Relaxed crystal structures

Hf7Nb (P-6m2), no spin, relaxed in r2SCAN:
{"group": "P-6m2", "cell": {"a": 6.321, "c": 5.029}, "sites": [["Nb", "1a", 0, 0, 0], ["Hf", "3j", 0.5011, 0.4989, 0], ["Hf", "1f", "2/3", "1/3", 0.5], ["Hf", "3k", 0.1637, 0.8363, 0.5]]}

Hf7Ta (P-6m2), no spin, relaxed in r2SCAN:
{"group": "P-6m2", "cell": {"a": 6.318, "c": 5.02}, "sites": [["Ta", "1a", 0, 0, 0], ["Hf", "3j", 0.5009, 0.4991, 0], ["Hf", "1f", "2/3", "1/3", 0.5], ["Hf", "3k", 0.1631, 0.8369, 0.5]]}
